Relaxed structures: amorphous Si72Ca17Y11 oxynitride with 33% N

A learned potential made each cell by melting and quenching, and DFT then relaxed it at 0 K.

A cell of the glass, with its volume free (Ca7N20O41Si29Y4), relaxed in r2SCAN+rVV10:
101
Lattice="11.1473 0 0 0 11.1473 0 0 0 11.1473" pbc="T T T"
Si 0.703 4.305 0.214
O 9.045 2.297 0.375
Ca 6.736 9.545 0.421
O 4.765 3.058 0.631
O 3.444 7.897 0.562
O 4.338 10.358 0.662
N 10.601 0.336 0.759
O 10.573 5.004 0.798
Y 8.548 5.766 0.817
O 9.504 7.736 0.849
O 6.886 0.772 0.912
Si 4.865 7.221 1.153
Si 1.02 11.075 1.169
O 2.041 1.265 1.262
O 6.82 4.337 1.288
O 1.78 3.84 1.4
O 4.417 5.676 1.365
Si 5.214 4.297 1.61
Y 8.572 0.653 2.163
O 8.458 9.674 2.171
Si 1.799 2.519 2.348
Si 9.098 8.159 2.358
N 5.396 8.055 2.517
O 1.04 10.427 2.668
N 8.022 6.962 2.887
N 4.849 4.052 3.228
O 10.507 8.097 3.245
O 0.48 2.337 3.345
Si 6.539 7.352 3.531
N 2.846 2.184 3.666
Ca 5.069 10.096 3.719
O 5.47 1.466 4.079
Si 4.397 2.691 4.125
O 3.014 9.654 4.228
Si 1.553 10.258 4.21
Si 4.576 5.12 4.571
O 5.863 6.16 4.579
N 7.389 11.04 4.684
Si 1.44 2.109 4.759
O 6.655 8.485 4.797
Si 10.503 8.211 4.855
O 7.76 2.472 5.172
O 9.163 9.004 5.169
N 1.166 0.479 5.27
Si 6.626 1.253 5.304
N 3.181 5.789 5.316
N 0.642 9.229 5.361
Si 7.718 9.607 5.416
N 4.392 3.625 5.581
O 9.463 4.441 5.743
O 10.587 6.831 5.69
Ca 2.676 7.95 5.948
N 1.543 3.223 5.992
Si 2.836 4.288 6.105
Si 8.584 3.222 6.373
Si 0.484 10.576 6.467
N 5.762 1.293 6.731
Si 9.814 5.759 6.652
Ca 6.508 7.133 6.699
O 4.322 9.209 6.719
O 9.795 2.218 6.99
O 7.526 9.27 7.041
O 10.133 10.846 7.042
N 8.488 6.266 7.52
Ca 5.316 3.429 7.666
N 7.62 3.575 7.682
O 3.055 4.326 7.848
O 10.982 5.245 7.76
Si 9.482 0.916 7.915
O 1.277 10.375 7.896
Si 6.223 0.817 8.226
Ca 0.813 2.98 8.227
O 2.021 6.694 8.166
Si 4.654 9.298 8.266
N 7.94 0.504 8.376
Si 7.841 5.038 8.481
O 5.287 7.789 8.543
Si 7.539 9.963 8.537
O 6.216 5.526 8.654
N 5.875 10.364 8.823
Si 0.519 6.273 8.868
Si 2.756 5.474 9.007
O 10.384 1.151 9.271
O 10.867 7.513 9.312
Si 2.099 10.662 9.278
O 2.497 1.084 9.357
O 5.616 1.86 9.379
N 3.367 9.522 9.357
Si 5.489 6.617 9.664
O 4.068 5.807 9.811
O 8.241 9.271 9.765
N 1.364 5.112 9.945
O 8.222 4.728 10.032
Ca 10.319 9.14 10.557
O 0.339 2.829 10.66
Si 10.365 1.65 10.877
Y 7.077 2.763 10.88
Y 4.076 1.213 10.965
N 1.666 10.124 11.003
N 6.089 7.208 11.086
Si 3.258 9.357 11.085

A cell of the glass, with its volume free (Ca7N20O41Si29Y4), relaxed in r2SCAN+rVV10:
101
Lattice="10.7742 0 0 0 10.7742 0 0 0 10.7742" pbc="T T T"
Si 1.465 8.106 0.008
Si 1.16 2.482 0.096
O 8.559 1.303 0.222
O 2.048 6.652 0.188
O 2.7 2.957 0.627
Si 7.78 4.126 0.619
Si 6.643 8.793 0.587
N 6.201 4.638 0.738
N 0.112 3.568 0.817
O 8.825 5.376 0.916
O 1.029 1.078 0.952
N 5.679 7.399 1.034
O 1.223 9.167 1.135
O 5.807 10.122 1.283
O 8.111 8.591 1.371
Y 3.012 10.482 1.649
O 7.897 3.022 1.82
O 9.566 10.65 1.809
Si 8.561 1.419 1.925
O 10.619 6.751 1.934
Si 0.151 0.595 2.293
Si 2.865 3.164 2.294
Si 9.373 5.884 2.376
Si 10.73 3.442 2.479
O 3.653 8.643 2.477
O 4.005 4.173 2.563
Si 5 7.798 2.684
O 7.367 0.725 2.815
O 3.314 1.674 2.847
N 10.016 1.943 2.907
Y 5.916 4.792 3.036
Si 8.029 8.234 2.968
Si 6.159 10.421 2.963
O 1.478 3.466 3.094
O 7.986 6.502 3.053
O 9.838 4.587 3.246
Ca 0.717 8.405 3.238
O 1.22 10.626 3.173
N 6.446 8.737 3.401
N 4.762 6.589 3.834
O 9.251 8.492 3.918
N 4.963 0.046 4.025
Si 3.847 1.186 4.374
O 6.947 4.44 4.88
O 2.028 6.895 4.877
Si 3.66 6.491 5.112
O 2.576 0.62 5.195
O 4.329 2.522 5.163
Ca 10.02 2.09 5.362
Ca 7.977 6.808 5.494
O 3.604 4.953 5.692
N 0.792 9.14 5.726
N 8.83 10.689 5.826
N 10.248 6.505 5.965
Si 0.896 7.404 5.971
Ca 5.362 9.273 6.125
O 7.74 2.289 6.256
Si 7.077 3.78 6.327
Si 4.103 3.584 6.356
O 4.005 7.393 6.404
Si 10.151 9.916 6.435
Si 1.866 10.519 6.36
N 0.405 0.57 6.866
Si 7.906 0.742 6.937
N 0.22 3.803 6.873
Si 9.992 5.149 6.971
O 5.584 3.746 7.087
N 8.204 4.811 7.124
O 7.108 7.967 7.119
O 6.457 0.164 7.268
O 3.005 3.152 7.491
O 1.222 7.345 7.643
N 2.969 10.297 7.589
O 9.807 8.899 7.767
Si 1.455 3.639 8.022
Si 10.48 7.533 8.346
Si 10.764 1.102 8.439
N 8.977 1.193 8.425
N 9.78 5.982 8.596
Y 3.346 6.936 8.551
Si 6.662 7.951 8.667
O 5.052 8.275 8.692
Si 8.163 5.255 8.802
O 1.777 4.925 8.946
Si 2.355 10.325 9.132
N 0.938 2.376 9.157
Ca 5.377 10.663 9.179
O 0.681 10.613 9.336
N 7.007 6.368 9.406
O 6.397 1.884 9.565
Si 8.004 2.051 9.617
O 2.472 8.752 9.675
N 8.265 3.781 9.767
O 4.487 5.611 9.812
N 7.175 9.135 9.811
Ca 4.644 3.375 9.961
O 10.773 7.91 9.952
O 3.292 0.323 10.225
Ca 9.378 9.83 10.46
Y 0.257 5.508 10.582
Si 5.8 6.05 10.673

A cell of the glass, with its volume free (Ca7N21O41Si29Y5), relaxed in r2SCAN+rVV10:
103
Lattice="11.2121 0 0 0 11.2121 0 0 0 11.2121" pbc="T T T"
N 5.699 10.047 0.263
O 9.198 9.503 0.422
Ca 1.978 8.927 0.695
Ca 5.476 5.931 0.867
Si 5.569 2.646 1.122
O 6.777 1.519 1.371
O 0.246 10.533 1.449
O 4.177 1.847 1.475
Ca 8.646 7.4 1.524
N 0.136 2.16 1.676
O 3.647 7.197 1.651
Si 9.911 10.048 1.797
Y 8.779 2.279 1.932
O 5.808 3.979 1.972
O 9.995 5.753 2.011
O 9.288 0.191 2.422
O 2.244 0.39 2.375
Si 0.614 0.64 2.358
O 1.535 5.886 2.368
O 6.65 6.521 2.715
Ca 5.727 10.525 2.658
Si 3.361 1.519 2.828
Si 2.993 6.401 2.848
O 9.955 8.915 2.903
Si 0.002 5.722 2.99
O 7.427 8.969 3.057
Si 0.706 2.821 3.158
N 2.426 2.909 3.316
O 3.858 5.176 3.515
O 7.763 2.874 3.795
Si 6.622 7.768 3.783
N 0.009 4.204 3.857
N 4.277 0.855 4.046
Ca 6.349 4.673 4.039
O 7.103 0.232 4.099
N 0.367 1.259 4.067
O 0.114 6.905 4.137
N 5.137 8.418 4.224
O 1.495 9.368 4.209
Si 3.159 3.968 4.406
O 2.788 7.175 4.399
Y 8.738 10.047 4.594
Si 1.239 7.899 4.733
Si 7.541 1.605 4.778
O 7.516 7.093 5.056
O 4.418 3.298 5.16
O 9.032 1.162 5.314
Si 4.291 7.606 5.35
Y 2.092 11.077 5.44
Si 4.691 1.65 5.507
Si 0.449 4.248 5.527
O 2.076 4.494 5.52
Si 10.649 1.293 5.577
O 5.064 6.228 5.904
N 6.418 1.88 6.056
N 10.996 2.829 6.28
N 1.089 7.681 6.392
N 7.426 9.438 6.39
N 11.011 11.121 6.41
Si 7.891 7.844 6.523
O 8.39 3.753 6.566
N 10.773 5.254 6.579
O 9.545 7.701 6.613
N 3.868 0.775 6.672
N 3.802 8.38 6.814
Si 10.903 6.898 6.998
Si 7.029 3.024 7.224
Si 9.912 3.868 7.153
Y 5.591 10.4 7.205
O 5.98 4.28 7.258
Si 5.81 5.863 7.353
Si 2.116 8.531 7.478
N 1.788 10.122 7.692
N 7.204 6.809 7.776
Si 0.225 10.754 8.04
O 4.716 6.248 8.515
Si 4.163 7.771 8.476
O 0.092 7.019 8.559
N 7.497 2.482 8.714
Ca 2.826 0.847 8.759
O 9.857 3.75 8.796
O 0.55 0.901 8.91
O 2.593 7.789 8.904
N 10.438 9.669 9.104
O 5.042 0.294 9.245
N 5.095 8.953 9.219
Si 7.737 6.686 9.478
Si 8.368 3.611 9.618
O 7.633 9.844 9.616
O 7.721 5.084 9.741
Si 10.696 8.001 9.691
O 9.191 7.333 9.777
Si 9.176 10.231 10.118
Y 6.846 1.08 10.346
Si 4.526 10.305 10.277
Ca 10.826 2.107 10.44
Si 6.44 8.931 10.415
O 9.136 0.585 10.452
O 2.98 10.462 10.578
O 5.578 2.872 10.756
N 6.833 7.354 10.759
O 8.785 3.099 11.091
O 0.271 7.96 11.058

A cell of the glass, with its volume free (Ca7N20O41Si29Y4), relaxed in r2SCAN+rVV10:
101
Lattice="10.9767 0 0 0 10.9767 0 0 0 10.9767" pbc="T T T"
Si 5.954 1.091 0.134
Si 3.278 7.478 0.33
O 6.343 8.723 0.335
O 9.99 10.89 0.316
O 9.48 3.319 0.368
O 7.461 1.819 0.5
Si 0.666 0.393 0.581
N 7.101 4.682 0.631
Si 10.389 9.271 0.64
O 2.143 6.376 0.666
O 10.093 5.924 1.034
Si 7.991 3.297 1.084
O 2.646 3.823 1.05
Y 4.84 4.058 1.142
N 5.27 0.034 1.381
O 0.805 9.843 1.421
O 3.859 8.505 1.456
Si 5.414 9.274 1.533
O 0.6 1.554 1.635
O 9.454 8.665 1.782
Ca 7.799 7.028 2.03
N 5.604 2.409 2.612
O 8.153 3.28 2.678
O 4.252 5.589 2.66
Si 10.592 5.887 2.654
Si 4.704 0.976 2.818
O 3.135 1.12 2.77
Y 1.833 2.818 2.889
O 0.292 4.427 2.88
N 6.168 8.668 2.893
O 9.161 5.864 3.449
N 0.573 7.126 3.36
Y 10.462 9.7 3.571
Si 6.793 3.018 3.668
Ca 2.989 7.369 3.72
Si 6.338 9.808 4.044
O 6.181 4.474 4.121
Si 4.585 4.939 4.135
O 7.858 10.474 4.243
N 5.123 0.05 4.272
O 3.505 3.741 4.393
Ca 9.768 3.748 4.425
O 0.82 2.214 4.827
N 7.617 2.346 4.938
Si 10.972 7.125 4.98
O 9.784 8.267 5.021
O 9.802 0.668 5.165
N 4.486 6.238 5.214
N 1.009 10.312 5.181
Si 8.169 0.862 5.257
O 5.956 9.163 5.571
Si 0.426 0.86 5.689
Si 4.737 10.278 5.792
N 1.461 7.606 5.891
O 3.399 9.42 5.954
N 10.697 5.779 6.094
Ca 2.556 2.84 6.265
Ca 8.071 8.904 6.284
Si 1.767 9.256 6.253
Si 5.432 6.429 6.494
O 7.007 6.671 6.609
O 7.703 0.284 6.696
Si 1.226 6.188 6.923
N 2.266 4.911 7.09
O 4.989 0.076 7.228
N 0.83 1.248 7.282
Y 8.955 6.027 7.495
O 4.334 3.435 7.92
O 9.423 8.057 7.852
Si 6.543 0.241 7.954
N 4.663 6.215 8.012
N 1.528 9.551 7.987
O 6.588 1.913 8.127
O 7.088 9.596 8.131
Si 3.513 4.893 8.154
Si 0.726 0.097 8.49
O 1.109 6.851 8.464
O 10.025 10.596 8.573
Si 5.572 2.918 8.919
O 6.528 4.247 8.987
Si 9.586 9.062 9.079
Si 1.272 8.294 9.171
O 5.206 8.614 9.19
Si 5.304 7.014 9.365
Ca 3.615 10.557 9.434
N 9.049 5.162 9.535
O 6.881 6.66 9.606
O 3.138 4.813 9.736
N 6.299 0.038 9.788
Si 6.717 9.343 9.786
Ca 9.023 1.331 9.87
N 1.376 0.426 10.028
Si 7.421 5.147 10.013
O 2.639 8.397 10.108
N 10.85 8.545 10.128
O 8.354 9.105 10.118
N 5.027 2.346 10.419
O 0.621 4.521 10.373
Si 10.077 4.801 10.816
O 4.564 6.612 10.769
Si 2.074 4.851 10.957

A cell of the glass, with its volume free (Ca6N19O39Si27Y5), relaxed in r2SCAN+rVV10:
96
Lattice="10.7633 0 0 0 10.7633 0 0 0 10.7633" pbc="T T T"
Y 9.144 5.781 0.121
Ca 6.566 3.52 0.435
Ca 10.4 9.625 0.393
O 5.826 1.001 0.477
Si 7.462 8.503 0.526
O 3.39 0.821 0.836
N 1.932 5.147 0.787
Si 1.15 6.699 0.814
N 7.979 10.217 0.776
Si 2.509 2.138 0.993
N 4.42 9.279 1.329
Si 4.74 0.188 1.444
O 1.98 8.002 1.425
O 1.065 1.942 1.678
O 10.594 6.701 1.711
O 8.015 4.797 1.86
O 3.36 3.144 1.988
N 7.386 8.196 2.228
Si 3.102 8.835 2.324
Si 2.518 4.498 2.361
O 7.109 2.448 2.527
Si 8.122 9.709 2.459
O 9.7 9.67 2.847
O 5.092 0.7 2.938
O 9.65 2.846 2.86
Si 8.259 3.603 2.906
O 2.389 10.188 2.9
O 3.61 5.496 3.007
Si 0.46 2.474 3.113
N 1.247 4.001 3.444
Si 6.463 1.303 3.526
O 7.534 0.054 3.611
O 3.533 8.007 3.618
Ca 0.119 7.864 3.798
Ca 7.775 6.563 3.991
N 0.567 1.207 4.151
O 9.985 5.836 4.172
Si 1.723 0.007 4.302
Si 3.58 6.528 4.32
O 7.822 4.095 4.421
Si 0.58 5.115 4.62
O 6.173 2.134 4.898
N 1.947 6.25 4.911
O 0.961 9.552 5.026
Y 9.706 10.658 5.029
O 2.86 0.617 5.325
N 4.928 6.348 5.3
O 9.166 8.438 5.436
O 8.59 1.795 5.639
Si 7.491 2.978 5.602
Ca 4.724 3.807 6.199
N 0.445 4.774 6.31
O 7.413 6.845 6.333
Si 1.871 5.794 6.598
Si 2.499 1.327 6.745
Si 5.745 6.939 6.671
Si 8.653 7.826 6.846
O 1.311 2.397 6.891
O 3.08 4.83 7.027
N 7.063 3.45 7.113
O 10.082 0.119 7.223
O 3.905 1.907 7.23
N 5.341 8.437 7.415
Si 0.472 3.624 7.529
N 1.772 7.061 7.665
O 1.973 0.17 7.8
Y 8.284 1.358 7.82
O 5.677 5.698 7.815
O 9.788 7.106 7.79
O 7.968 8.924 7.825
Y 3.055 8.863 7.966
O 9.914 2.966 8.303
Si 6.533 4.388 8.469
Si 6.479 9.179 8.501
Si 0.384 10.667 8.454
Si 0.431 7.542 8.551
O 1.136 4.483 8.799
N 6.718 0.111 8.906
N 0.647 9.118 9.027
Ca 3.68 5.385 9.12
Y 4.327 1.591 9.314
N 5.314 3.581 9.331
O 4.104 10.021 9.523
O 7.653 4.918 9.552
N 10.654 0.833 9.778
Si 9.846 2.282 9.925
O 3.606 7.541 9.918
O 0.468 6.729 10.056
N 6.218 8.447 10.12
N 8.192 2.027 10.215
N 2.422 2.751 10.218
Si 1.317 3.981 10.343
Si 4.557 8.725 10.442
Si 7.298 0.59 10.457
O 8.766 7.84 10.599
O 10.482 3.615 10.742

A cell of the glass, with its volume free (Ca7N20O41Si29Y4), relaxed in r2SCAN+rVV10:
101
Lattice="11.0989 0 0 0 11.0989 0 0 0 11.0989" pbc="T T T"
N 4.906 3.384 0.166
O 2.197 4.069 0.249
Si 8.863 8.997 0.154
O 0.587 1.963 0.433
N 10.554 9.525 0.712
N 7.076 1.694 0.787
O 10.768 4.26 1.022
N 4.515 9.456 1.009
Si 1.063 3.365 1.101
Si 4.834 7.732 1.236
Si 5.705 2.53 1.374
Si 2.944 10.056 1.405
O 6.3 7.196 1.456
O 8.487 8.39 1.647
O 2.604 0.495 1.847
N 8.355 5.647 1.962
Ca 9.343 1.759 2.092
Si 9.994 5.117 2.19
Si 10.203 10.018 2.318
Ca 6.597 11.028 2.301
O 6.47 3.701 2.35
Si 7.681 7.194 2.363
O 8.81 10.77 2.394
O 5.031 1.618 2.528
O 1.607 3.085 2.606
O 10.89 6.333 2.628
O 4.025 7.435 2.615
O 2.133 9.478 2.757
Si 7.774 4.367 2.956
Si 1.787 0.061 3.212
N 0.097 0.185 3.235
N 9.457 3.819 3.257
N 2.606 5.543 3.45
Y 1.26 7.429 3.472
O 10.435 9.026 3.697
O 7.547 1.579 3.818
Si 3.999 6.312 3.84
Si 2.168 3.982 3.884
O 5.383 5.508 4.011
N 7.417 7.406 4.043
Ca 5.492 2.81 4.48
O 2.587 0.324 4.579
O 0.753 4.195 4.685
N 7.561 4.55 4.691
Si 10.535 10.437 4.706
Si 6.75 6.063 4.816
O 3.247 3.29 4.876
Si 9.167 3.942 4.973
Si 8.219 1.217 5.224
O 3.89 7.176 5.263
N 9.024 10.83 5.357
O 9.282 2.459 5.64
O 0.817 6.822 5.557
O 9.944 5.01 5.945
Si 0.497 5.247 5.892
N 0.554 10.282 5.948
Si 2.056 11.089 6.129
O 7.013 1.422 6.328
Y 7.844 8.84 6.275
N 6.326 6.405 6.45
Si 4.899 7.43 6.554
N 5.526 8.966 6.648
O 2.094 1.382 6.959
O 5.194 3.996 7.087
N 2.874 9.93 7.077
Y 3.017 3.394 7.215
O 1.248 4.678 7.181
Y 1.048 8.338 7.167
Si 6.357 5.034 7.546
O 9.827 8.747 7.489
Si 4.512 9.972 7.506
O 5.117 0.401 7.637
Ca 9.91 0.113 7.691
O 7.648 10.403 7.683
Si 6.763 0.656 7.789
O 7.767 4.397 7.95
O 3.992 7.049 7.917
Ca 10.028 4.401 8.25
O 10.661 6.5 8.24
Si 10.017 7.813 8.887
Ca 2.622 0.497 9.036
O 10.604 2.429 8.969
O 5.927 5.711 9.05
N 7.291 1.418 9.16
O 4.387 9.713 9.188
O 3.097 2.56 9.323
Si 4.431 6.296 9.334
O 3.491 5 9.432
O 0.447 8.489 9.418
N 0.363 0.014 9.6
Ca 6.857 3.546 9.963
N 8.873 7.914 10.031
Si 10.828 1.456 10.204
Si 3.499 3.664 10.446
Si 3.847 9.01 10.502
Si 0.583 9.723 10.511
Si 7.782 0.81 10.643
N 4.271 7.358 10.694
O 9.383 1.206 10.938
N 2.278 9.622 10.98
O 7.81 10.272 10.986
